Relaxed structures: Fd-3m La2Hf2O7(110) on Pnma YScO3(100)

1 cell of La2Hf2O7(110) on 2 of YScO3(100), with [1-10] along [010]; the film is strained by +3.9% and +0.9% in the plane and −1.5% along its normal. The learned potential PET-MAD placed the film on the substrate, for up to three pairs of terminations. DFT then relaxed up to 6 Å on each side of the interface, with the rest of the substrate held and the rest of the film rigid, and the same atoms of each slab alone.

The interface (20 Hf, 20 La, 154 O, 28 Sc and 28 Y atoms), relaxed in r2SCAN+rVV10:
250
Lattice="0 7.8883 0 -10.8338 0 0 0 0 53.76" pbc="T T F"
O -7.402 0.138 7.403
O -1.985 0.138 7.403
O -7.402 3.809 7.402
O -1.985 3.809 7.402
O -10.26 1.974 7.85
O -4.843 1.974 7.85
Y -8.038 5.918 8.076
Y -2.621 5.918 8.076
Sc -5.586 0.116 8.259
Sc -0.169 0.116 8.259
Sc -5.587 3.831 8.258
Sc -0.17 3.831 8.258
Y -8.18 1.975 8.413
Y -2.763 1.975 8.413
O -5.923 5.918 8.413
O -0.506 5.918 8.413
O -9.261 4.487 9.358
O -3.844 4.487 9.358
O -9.26 7.346 9.358
O -3.843 7.346 9.358
O -6.433 0.506 10.007
O -1.016 0.506 10.007
O -6.435 3.435 10.005
O -1.018 3.435 10.005
O -8.845 1.973 10.68
O -3.428 1.973 10.68
Y -10.686 5.917 10.674
Y -5.269 5.917 10.674
Sc -8.161 0.02 11.043
Sc -2.744 0.02 11.043
Sc -8.161 3.925 11.043
Sc -2.744 3.925 11.043
O -7.448 5.917 11.29
O -2.031 5.917 11.29
Y -5.531 1.973 11.434
Y -0.114 1.973 11.434
O -9.79 4.484 12.188
O -4.373 4.484 12.188
O -9.788 7.349 12.189
O -4.371 7.349 12.189
O -7.1 0.532 12.8
O -1.683 0.532 12.8
O -7.1 3.413 12.8
O -1.683 3.413 12.8
Y -8.228 5.916 13.537
Y -2.811 5.916 13.537
O -10.132 1.972 13.575
O -4.715 1.972 13.575
Sc -5.417 0 13.901
Sc 0 0 13.901
Sc -5.417 3.944 13.901
Sc 0 3.944 13.901
O -6.119 5.916 14.227
O -0.702 5.916 14.227
Y -8.023 1.972 14.265
Y -2.606 1.972 14.265
O -9.151 4.476 15.003
O -3.734 4.476 15.003
O -9.151 7.357 15.003
O -3.734 7.357 15.003
O -6.442 0.532 15.657
O -1.025 0.532 15.657
O -6.442 3.413 15.657
O -1.025 3.413 15.657
O -8.827 1.972 16.433
O -3.41 1.972 16.433
Y -10.731 5.916 16.395
Y -5.314 5.916 16.395
Sc -8.125 0 16.759
Sc -2.708 0 16.759
Sc -8.125 3.944 16.759
Sc -2.708 3.944 16.759
Y -5.519 1.972 17.122
Y -0.103 1.972 17.122
O -7.423 5.916 17.084
O -2.006 5.916 17.084
O -9.809 4.476 17.86
O -4.392 4.476 17.86
O -9.809 7.357 17.86
O -4.392 7.357 17.86
O -7.1 0.532 18.514
O -1.683 0.532 18.514
O -7.1 3.413 18.514
O -1.683 3.413 18.514
O -10.132 1.972 19.29
O -4.715 1.972 19.29
Y -8.228 5.916 19.252
Y -2.811 5.916 19.252
Sc -5.417 0 19.616
Sc 0 0 19.616
Sc -5.417 3.944 19.616
Sc 0 3.944 19.616
O -6.119 5.916 19.942
O -0.702 5.916 19.942
Y -8.023 1.972 19.98
Y -2.606 1.972 19.98
O -9.151 4.476 20.718
O -3.734 4.476 20.718
O -9.151 7.357 20.718
O -3.734 7.357 20.718
O -1.044 0.567 21.334
O -1.081 3.418 21.324
O -6.418 0.511 21.389
O -6.438 3.395 21.381
Y -10.745 5.879 22.08
Y -5.287 5.922 22.087
O -8.777 1.947 22.182
O -3.448 1.974 22.171
Sc -8.116 7.874 22.434
Sc -2.677 0.009 22.481
Sc -8.111 3.938 22.491
Sc -2.718 3.933 22.48
Y -0.109 2.05 22.805
O -7.404 5.897 22.762
O -2.023 5.919 22.832
Y -5.545 1.955 22.91
O -9.938 4.284 23.375
O -9.795 7.317 23.494
O -4.402 4.459 23.608
O -4.365 7.357 23.593
O -1.629 0.656 24.131
O -1.706 3.415 24.202
O -7.033 0.457 24.283
O -7.036 3.387 24.274
Y -8.022 6.107 24.941
O -10.194 1.99 25.037
Y -2.797 5.815 25.064
O -4.818 1.943 25.191
Sc -10.817 4.022 25.243
Sc -0.022 7.837 25.171
Sc -5.279 4.014 25.349
Sc -5.211 7.783 25.34
Y -8.157 1.954 25.594
O -0.718 5.935 25.612
O -5.985 5.911 25.682
Y -2.568 1.985 25.754
O -9.102 4.654 26.072
O -9.035 7.672 26.189
O -3.537 4.117 26.384
O -3.52 7.525 26.379
O -1.01 0.498 26.978
O -0.904 3.287 27.023
O -8.687 2.641 27.736
La -10.182 5.987 27.713
Hf -10.571 1.771 27.864
O -9.7 0.144 28.805
La -2.783 7.503 28.817
La -2.637 3.805 28.933
O -3.686 1.706 29.133
O -8.281 5.566 29.168
O -4.149 5.658 29.248
O -1.126 5.687 29.263
O -6.991 1.535 29.528
O -0.698 2.108 29.498
Hf -7.79 3.481 29.454
Hf -7.913 7.615 29.727
O -6.303 3.933 30.727
O -9.111 3.209 30.808
O -6.381 7.14 30.937
La -4.994 1.661 31.074
Hf -4.967 5.586 31.132
Hf -10.568 1.679 31.325
La -10.811 5.673 31.347
O -9.058 7.838 31.279
O -3.642 3.997 31.476
O -3.71 7.217 31.521
O -0.947 0.092 31.66
O -0.823 3.31 31.837
O -6.414 1.644 33.062
O -3.217 1.674 33.106
O -9.606 1.776 33.125
La -7.802 3.579 33.15
Hf -2.389 3.616 33.113
O -9.153 5.53 33.086
O -5.891 5.545 33.073
O -1.588 5.636 33.11
Hf -2.417 7.62 33.099
La -7.673 7.472 33.19
O -1.006 0.054 34.646
O -1.011 3.261 34.648
O -3.733 4.003 34.646
O -3.736 7.209 34.649
Hf -10.498 1.661 34.983
La -5.08 1.66 34.983
La -10.498 5.605 34.981
Hf -5.078 5.604 34.984
O -9.15 0.057 35.318
O -9.153 3.265 35.319
O -6.423 4.001 35.322
O -6.426 7.208 35.319
O -6.938 1.659 36.851
O -3.693 1.661 36.853
O -0.542 1.659 36.853
Hf -7.789 3.633 36.853
La -2.372 3.632 36.852
O -8.637 5.606 36.857
O -4.201 5.6 36.853
O -1.049 5.604 36.853
Hf -7.788 7.577 36.852
La -2.37 7.577 36.853
O -9.15 0.059 38.386
O -9.153 3.264 38.389
O -6.423 3.998 38.386
O -6.428 7.205 38.388
Hf -10.495 1.66 38.724
La -5.081 1.661 38.72
La -10.497 5.604 38.722
Hf -5.081 5.605 38.723
O -1.006 0.057 39.062
O -1.009 3.264 39.058
O -3.733 4.001 39.057
O -3.736 7.21 39.059
O -9.618 1.656 40.593
O -6.466 1.66 40.592
O -3.22 1.661 40.596
La -7.787 3.633 40.593
Hf -2.372 3.633 40.592
O -9.11 5.605 40.592
O -5.959 5.603 40.593
O -1.521 5.604 40.591
La -7.788 7.577 40.592
Hf -2.373 7.577 40.593
O -0.999 0.039 42.107
O -1.002 3.281 42.114
O -3.758 3.993 42.082
O -3.723 7.198 42.106
Hf -10.599 1.66 42.361
La -10.619 5.587 42.386
La -5.086 1.719 42.637
Hf -4.992 5.593 42.602
O -9.202 0.016 42.715
O -9.217 3.323 42.719
O -6.4 4.044 42.987
O -6.386 7.169 42.971
O -0.48 1.642 44.248
O -7.155 1.674 44.155
Hf -8.004 3.558 44.231
Hf -7.948 7.678 44.192
O -3.538 1.66 44.254
O -3.865 5.602 44.331
La -2.414 7.538 44.349
O -0.824 5.631 44.395
La -2.352 3.64 44.458
O -8.559 5.618 44.454
O -9.102 0.078 45.841
O -9.134 3.105 45.823
Hf -10.655 1.694 46.055
La -10.314 5.925 46.165
O -1.063 3.215 46.389
O -0.873 7.778 46.359

The strained slab of Fd-3m La2Hf2O7(110) alone (20 Hf, 20 La and 70 O atoms), relaxed in r2SCAN+rVV10:
110
Lattice="0 7.8883 0 -10.8338 0 0 0 0 33.6" pbc="T T F"
O -1.027 3.214 7.264
O -0.856 7.784 7.308
La -10.295 5.884 7.492
Hf -10.632 1.691 7.604
O -9.077 0.076 7.795
O -9.122 3.133 7.817
La -2.305 3.624 9.211
O -8.591 5.619 9.211
O -3.826 5.599 9.298
O -0.819 5.615 9.263
La -2.354 7.553 9.3
O -3.529 1.653 9.355
O -0.443 1.651 9.413
Hf -8.016 3.565 9.432
O -7.181 1.672 9.502
Hf -7.965 7.672 9.467
O -6.386 4.056 10.601
O -6.377 7.156 10.631
La -5.123 1.714 10.934
O -9.218 3.334 10.946
O -9.205 0 10.95
Hf -4.968 5.594 10.986
Hf -10.586 1.658 11.329
La -10.604 5.583 11.285
O -1.025 0.061 11.544
O -1.025 3.258 11.539
O -3.782 3.965 11.545
O -3.749 7.215 11.531
O -6.429 1.662 13.005
O -5.933 5.6 12.998
O -1.525 5.598 13.046
O -9.575 1.667 13.076
O -3.17 1.656 13.114
Hf -2.428 3.611 13.054
La -7.709 3.659 13.091
O -9.068 5.602 13.075
La -7.69 7.534 13.085
Hf -2.427 7.589 13.059
O -1.009 0.052 14.583
O -1.014 3.258 14.585
O -3.736 4 14.582
O -3.739 7.206 14.586
Hf -10.5 1.659 14.919
La -5.082 1.658 14.919
La -10.5 5.603 14.917
Hf -5.081 5.601 14.921
O -9.152 0.054 15.254
O -9.156 3.263 15.256
O -6.426 3.999 15.258
O -6.428 7.205 15.255
O -6.941 1.657 16.788
O -3.695 1.659 16.789
O -0.544 1.656 16.79
Hf -7.792 3.631 16.79
La -2.374 3.63 16.789
O -8.639 5.603 16.793
O -4.203 5.598 16.79
O -1.052 5.601 16.789
Hf -7.791 7.574 16.788
La -2.373 7.575 16.789
O -9.153 0.056 18.322
O -9.156 3.262 18.326
O -6.426 3.996 18.323
O -6.431 7.203 18.325
Hf -10.498 1.657 18.66
La -5.083 1.658 18.657
La -10.499 5.602 18.659
Hf -5.083 5.603 18.659
O -1.009 0.055 18.998
O -1.012 3.261 18.995
O -3.736 3.998 18.994
O -3.739 7.207 18.995
O -9.62 1.653 20.529
O -6.469 1.657 20.529
O -3.222 1.659 20.533
La -7.79 3.631 20.529
Hf -2.374 3.63 20.528
O -9.112 5.603 20.529
O -5.961 5.6 20.529
O -1.524 5.601 20.527
La -7.791 7.574 20.528
Hf -2.375 7.575 20.53
O -1.002 0.037 22.043
O -3.76 3.99 22.019
O -3.726 7.195 22.043
O -1.005 3.278 22.051
Hf -10.602 1.658 22.298
La -10.622 5.584 22.322
Hf -4.995 5.59 22.538
La -5.088 1.716 22.574
O -9.204 0.013 22.651
O -9.22 3.321 22.656
O -6.403 4.042 22.924
O -6.389 7.167 22.907
O -7.158 1.672 24.092
Hf -7.951 7.676 24.128
O -0.483 1.639 24.184
O -3.541 1.657 24.191
Hf -8.007 3.555 24.168
O -3.868 5.6 24.267
O -0.826 5.629 24.331
La -2.417 7.536 24.285
La -2.355 3.638 24.395
O -8.562 5.616 24.39
O -9.104 0.075 25.778
O -9.137 3.103 25.759
Hf -10.658 1.691 25.991
La -10.316 5.923 26.101
O -1.066 3.212 26.326
O -0.875 7.775 26.296
